Relaxed surfaces of YZr3N4 (Pm-3m)

Miller indices refer to the conventional cell with roughly a = 4.7 Å. A slab's termination, or an adsorbate's site, needn't be the most stable one. Unless it was free, the lattice is the bulk crystal's, which may come from another functional.

A (100) slab (8 N, 2 Y and 6 Zr atoms), relaxed in RPBE with the first 8 atoms held:
16
Lattice="4.6876 0 0 0 4.6876 0 0 0 22.3314" pbc="T T F"
Y 0 0 6.333
N 2.344 0 6.451
N 0 2.344 6.451
Zr 2.344 2.344 6.6
N 0 0 8.744
Zr 2.344 0 8.744
Zr 0 2.344 8.744
N 2.344 2.344 8.744
Zr 2.344 2.344 11.017
Y 0 0 11.1
N 2.344 0 11.16
N 0 2.344 11.16
Zr 2.344 0 13.313
Zr 0 2.344 13.313
N 2.344 2.344 13.401
N 0 0 13.528

A (100) slab (8 N, 2 Y and 6 Zr atoms), relaxed in RPBE with the first 8 atoms held:
16
Lattice="4.6876 0 0 0 4.6876 0 0 0 22.3314" pbc="T T F"
N 0 0 6.314
N 2.344 2.344 6.412
Zr 2.344 0 6.535
Zr 0 2.344 6.535
Y 0 0 8.744
N 2.344 0 8.744
N 0 2.344 8.744
Zr 2.344 2.344 8.744
Zr 2.344 0 11.06
Zr 0 2.344 11.06
N 2.344 2.344 11.087
N 0 0 11.176
Zr 2.344 2.344 13.219
N 2.344 0 13.367
N 0 2.344 13.367
Y 0 0 13.517

A (100) slab with H2O added as an adsorbate (2 H, 16 N, 1 O, 4 Y and 12 Zr atoms), relaxed in RPBE with the first 16 atoms held:
35
Lattice="4.6876 4.6876 0 -4.6876 4.6876 0 0 0 22.3314" pbc="T T F"
N 0 0 6.314
N 0 4.688 6.314
N -2.344 2.344 6.412
N 2.344 2.344 6.412
Zr 0 2.344 6.535
Zr -2.344 4.688 6.535
Zr 2.344 4.688 6.535
Zr 0 7.031 6.535
Y 0 0 8.744
Zr -2.344 2.344 8.744
N 0 2.344 8.744
Zr 2.344 2.344 8.744
N -2.344 4.688 8.744
Y 0 4.688 8.744
N 2.344 4.688 8.744
N 0 7.031 8.744
N -2.344 2.344 11.109
Zr -0.005 2.331 11.065
N 2.344 2.343 11.083
Zr -2.356 4.683 11.065
Zr 2.357 4.693 11.065
Zr 0.005 7.044 11.065
N 0.001 0.001 11.173
N 0 4.688 11.177
Zr -2.344 2.344 13.24
Zr 2.347 2.347 13.211
N 0.005 2.344 13.347
N -2.344 4.692 13.348
N 2.345 4.677 13.349
N -0.01 7.032 13.348
Y 0 4.687 13.528
Y 0.002 0.001 13.634
O -0.053 9.32 16.206
H 3.819 4.914 16.668
H 0.241 8.506 16.662

A (100) slab with H2O added as an adsorbate (2 H, 16 N, 1 O, 4 Y and 12 Zr atoms), relaxed in RPBE with the first 16 atoms held:
35
Lattice="4.6876 4.6876 0 -4.6876 4.6876 0 0 0 22.3314" pbc="T T F"
Y 0 0 6.333
Y 0 4.688 6.333
N 0 2.344 6.451
N -2.344 4.688 6.451
N 2.344 4.688 6.451
N 0 7.031 6.451
Zr -2.344 2.344 6.6
Zr 2.344 2.344 6.6
N 0 0 8.744
N -2.344 2.344 8.744
Zr 0 2.344 8.744
N 2.344 2.344 8.744
Zr -2.344 4.688 8.744
N 0 4.688 8.744
Zr 2.344 4.688 8.744
Zr 0 7.031 8.744
Zr -2.333 2.344 11.019
Zr 2.333 2.343 11.017
Y 0 0.006 11.112
N -0.001 2.344 11.148
Y -0.001 4.683 11.096
N -2.345 4.687 11.156
N 2.345 4.688 11.153
N 0.001 7.034 11.164
Zr -2.33 4.683 13.31
Zr 2.325 4.677 13.305
Zr -0.002 7.015 13.312
Zr 0.007 2.378 13.362
N -2.339 7.031 13.387
N 2.338 7.032 13.403
N 0 4.69 13.531
N 0.001 9.345 13.561
H -0.075 0.834 15.396
O -0.009 1.731 15.828
H -0.879 1.889 16.232

A (100) slab with H2O added as an adsorbate (2 H, 16 N, 1 O, 4 Y and 12 Zr atoms), relaxed in RPBE with the first 16 atoms held:
35
Lattice="4.6876 4.6876 0 -4.6876 4.6876 0 0 0 22.3314" pbc="T T F"
N 0 0 6.314
N 0 4.688 6.314
N -2.344 2.344 6.412
N 2.344 2.344 6.412
Zr 0 2.344 6.535
Zr -2.344 4.688 6.535
Zr 2.344 4.688 6.535
Zr 0 7.031 6.535
Y 0 0 8.744
Zr -2.344 2.344 8.744
N 0 2.344 8.744
Zr 2.344 2.344 8.744
N -2.344 4.688 8.744
Y 0 4.688 8.744
N 2.344 4.688 8.744
N 0 7.031 8.744
N -2.343 2.344 11.114
Zr 0.012 2.345 11.059
N 2.344 2.344 11.092
Zr -2.344 4.7 11.06
Zr 2.343 4.677 11.059
Zr -0.011 7.032 11.06
N 0 0.001 11.178
N -0.001 4.689 11.179
Zr -2.344 2.345 13.233
N 0.003 2.346 13.345
Zr 2.337 2.352 13.276
N -2.346 4.677 13.342
N 2.341 4.687 13.344
N 0.012 7.033 13.34
Y -4.686 4.686 13.526
Y -0.004 4.693 13.53
O 2.313 2.383 15.831
H 1.447 2.143 16.221
H 2.523 3.261 16.214
